Relaxed surfaces of Sr3V2O8 (R-3m)

Miller indices refer to the conventional cell with roughly a = 5.6 Å, c = 20.1 Å. A slab's termination, or an adsorbate's site, needn't be the most stable one. Unless it was free, the lattice is the bulk crystal's, which may come from another functional.

A (12-38) slab (56 O, 21 Sr and 14 V atoms), relaxed in r2SCAN with the first 39 atoms held:
91
Lattice="9.3236 0 0 2.5742 13.2172 0 0 0 27.6838" pbc="T T F"
O 3.859 10.302 11.73
Sr 5.497 0.426 11.789
O 9.426 5.417 11.831
O 6.051 12.014 11.838
V 5.221 3.856 11.991
O 2.55 7.259 12.149
Sr 5.148 7.39 12.359
O 7.746 7.521 12.569
V 5.076 10.924 12.727
Sr 2.226 1.137 12.929
O 4.245 2.766 12.88
O 10.194 9.363 12.887
O 6.438 4.478 12.988
O 7.233 1.313 13.212
O 9.426 3.025 13.321
Sr 2.122 4.655 13.272
O 6.051 9.645 13.314
V 1.846 8.084 13.473
O 8.499 11.487 13.632
Sr 11.097 11.618 13.842
O 4.372 11.749 14.052
V 8.451 1.935 14.21
O 4.245 0.374 14.37
Sr 8.175 5.365 14.412
O 10.194 6.994 14.363
O 3.063 8.706 14.471
O 3.859 5.541 14.695
O 9.426 0.656 14.797
O 6.051 7.253 14.804
Sr 8.071 8.883 14.755
V 7.795 12.312 14.956
O 2.55 2.498 15.115
Sr 5.148 2.629 15.325
O 7.746 2.76 15.535
V 5.076 6.163 15.693
O 6.82 11.222 15.846
O 10.194 4.602 15.853
Sr 4.8 9.593 15.895
O 9.012 12.934 15.954
O 5.834 7.488 7.914
O 4.519 9.997 8.69
O 1.406 1.661 8.845
O 3.253 3.855 8.905
Sr 5.346 5.237 8.999
V 5.18 8.473 9.091
O 11.623 11.863 9.248
Sr 4.639 12.407 9.592
V 2.531 2.499 9.734
O 3.832 7.483 9.689
O 7.485 0.915 10.112
Sr 2.106 5.775 10.164
Sr 2.274 9.468 10.154
O 7.329 5.805 10.262
O 9.48 7.723 10.315
O 3.481 1.222 10.431
O 6.274 8.677 10.409
V 10.951 12.767 10.519
O 5.943 3.16 10.635
Sr 8.428 3.064 11.041
O 1.693 3.282 11.052
V 8.436 6.675 11.202
O 9.845 11.685 11.296
O 4.236 5.165 11.426
O 0.382 0.005 11.54
Sr 8.054 9.901 11.562
Sr 2.243 0.118 16.121
O 9.915 10.014 16.144
O 6.061 4.855 16.257
O 3.027 11.551 16.387
V 1.861 3.345 16.482
O 8.604 6.737 16.632
Sr 1.869 6.955 16.642
O 4.354 6.86 17.048
V 11.243 10.469 17.165
O 4.023 1.343 17.274
O 6.816 8.797 17.253
O 0.817 2.296 17.369
O 2.968 4.214 17.422
Sr 8.023 0.552 17.53
Sr 8.19 4.245 17.52
O 2.812 9.104 17.572
O 6.465 2.536 17.995
V 7.766 7.52 17.95
Sr 8.232 10.829 18.092
O 10.572 11.373 18.435
V 5.117 1.546 18.593
Sr 4.95 4.782 18.685
O 7.043 6.164 18.779
O 8.891 8.359 18.839
O 5.778 0.022 18.994
O 4.463 2.531 19.77

A (22-43) slab (64 O, 24 Sr and 16 V atoms), relaxed in r2SCAN with the first 44 atoms held:
104
Lattice="9.7156 0 0 1.6193 13.703 0 0 0 28.5765" pbc="T T F"
V 9.716 10.549 11.93
O 3.239 11.757 12.182
Sr 6.477 11.981 12.229
O 9.716 12.205 12.276
V 3.239 13.413 12.529
O 3.231 0.276 12.647
O 8.91 7.128 12.641
O 4.052 7.126 12.653
Sr 8.096 0.865 12.77
Sr 4.858 2.255 13.061
O 9.723 2.845 13.184
O 5.664 9.695 13.191
O 10.521 9.698 13.178
V 1.619 3.41 13.302
O 4.858 4.618 13.555
Sr 8.096 4.842 13.602
O 1.619 5.067 13.649
V 4.858 6.275 13.901
O 6.47 6.84 14.02
O 2.433 13.693 14.013
O 7.29 13.69 14.026
Sr 1.619 7.43 14.143
Sr 8.096 8.82 14.434
O 2.425 2.559 14.551
O 7.283 2.556 14.563
O 3.246 9.409 14.557
V 4.858 9.975 14.675
O 8.096 11.183 14.928
Sr 1.619 11.407 14.975
O 4.858 11.631 15.021
V 8.096 12.839 15.274
O 4.052 6.554 15.386
O 8.91 6.552 15.399
O 9.708 13.405 15.392
Sr 3.239 0.291 15.516
Sr 9.716 1.681 15.806
O 4.865 2.271 15.929
O 5.664 9.124 15.923
O 10.521 9.121 15.936
V 6.477 2.836 16.048
O 9.716 4.044 16.3
Sr 3.239 4.268 16.347
O 6.477 4.493 16.394
V 9.716 5.701 16.647
O 6.027 10.655 7.922
O 5.64 0.829 8.596
O 3.317 10.909 9.003
Sr 8.09 9.945 9.098
O 7.268 3.886 9.195
V 5.01 10.923 9.22
O 8.716 12.226 9.359
V 6.678 0.168 9.695
O 8.243 0.896 9.834
Sr 1.526 12.45 9.769
O 8.733 7.694 9.988
O 5.44 12.396 10.019
Sr 3.69 1.091 10.081
O 5.418 9.635 10.338
Sr 9.262 3 10.382
O 4.715 3.279 10.444
V 6.259 4.066 10.49
O 10.542 10.256 10.477
O 9.899 5.238 10.813
O 5.839 5.705 10.798
V 9.735 6.901 11.115
O 5.886 0.438 11.244
O 0.883 0.541 11.212
Sr 3.254 5.334 11.187
O 1.653 7.428 11.272
Sr 3.129 9.424 11.464
Sr 6.579 7.873 11.557
O 2.407 3.123 11.813
O 7.183 3.332 11.8
O 8.085 10.022 11.753
O 1.631 6.228 16.823
O 2.533 12.918 16.776
O 7.309 13.126 16.763
Sr 3.136 8.377 17.02
Sr 6.586 6.826 17.112
O 2.21 2.108 17.332
O 8.063 8.821 17.304
O 7.213 2.005 17.365
Sr 6.461 10.915 17.389
V 9.696 9.348 17.461
O 3.877 10.545 17.778
O 9.532 11.011 17.763
O 8.889 5.994 18.099
V 3.456 12.184 18.086
O 5 12.97 18.132
O 4.298 6.615 18.239
Sr 10.169 13.25 18.194
Sr 4.406 1.455 18.495
O 4.276 3.853 18.557
O 10.698 8.555 18.589
O 9.569 1.65 18.742
Sr 8.189 3.799 18.808
V 1.418 2.379 18.882
O 1 4.023 19.218
V 4.705 5.326 19.356
O 2.448 12.363 19.382
Sr 1.626 6.304 19.479
O 6.399 5.341 19.574
O 2.456 1.718 19.981
O 3.689 5.595 20.655

A (11-29) slab (48 O, 18 Sr and 12 V atoms), relaxed in r2SCAN with the first 34 atoms held:
78
Lattice="9.7156 0 0 -1.6193 10.7597 0 0 0 27.9952" pbc="T T F"
Sr 1.619 3.634 11.694
V 0 7.448 11.979
O 4.052 2.167 12.093
O 8.91 2.157 12.101
O 0.806 5.997 12.398
O 5.664 5.987 12.406
V 0 0.706 12.52
Sr 8.096 4.52 12.805
O 3.239 8.217 12.944
O 1.612 1.066 12.971
Sr 6.477 8.36 13.124
O 3.246 4.895 13.276
O 0 8.503 13.303
Sr 6.477 1.441 13.442
V 4.858 5.255 13.728
O 2.433 10.724 13.849
O 7.29 10.734 13.841
O 5.664 3.803 14.146
O 0.806 3.793 14.154
V 3.239 9.272 14.268
Sr 3.239 2.326 14.553
O 8.096 6.024 14.692
O 4.85 9.632 14.719
Sr 1.619 6.167 14.872
O 8.104 2.702 15.024
O 4.858 6.31 15.051
Sr 0 10.008 15.19
V 0 3.062 15.476
O 2.433 8.541 15.59
O 7.29 8.531 15.598
O 0.806 1.61 15.894
O 5.664 1.6 15.902
V 8.096 7.079 16.016
Sr 8.096 0.133 16.301
O -0.518 3.529 8.167
O 8.455 6.3 8.659
O 5.994 10.319 8.982
V -0.262 4.919 9.081
O 5.127 1.844 9.545
Sr 8.105 8.665 9.459
O 1.365 5.182 9.579
Sr 7.875 1.963 9.714
O 3.384 9.158 9.756
Sr 6.485 5.662 10.121
V 4.992 9.557 10.134
O 4.174 4.438 10.293
O 5.782 8.035 10.42
O 8.698 4.392 10.535
O 0.75 8.26 10.667
V 4.875 2.937 10.774
Sr 2.96 6.791 10.751
O -1.572 10.467 11.141
O 6.461 3.279 11.336
Sr 1.995 10.428 11.441
O 8.092 7.125 11.551
O 4.925 10.521 11.562
O 3.171 4.006 16.433
O 0.005 7.402 16.445
Sr 6.102 4.099 16.555
O 3.255 0.488 16.659
O -0.047 4.06 16.855
V 4.841 0.83 17.221
Sr 5.137 7.737 17.245
O 7.346 6.267 17.328
O -0.602 10.136 17.46
O 2.315 6.492 17.575
O 3.923 10.089 17.703
V 3.105 4.97 17.862
Sr 1.611 8.865 17.875
O 4.712 5.37 18.24
Sr 1.841 1.804 18.281
O 4.589 1.924 18.45
O 6.732 9.346 18.416
Sr -0.009 5.862 18.536
V -1.358 9.609 18.914
O 2.102 4.209 19.013
O -0.359 8.228 19.336
O 0.518 0.239 19.829
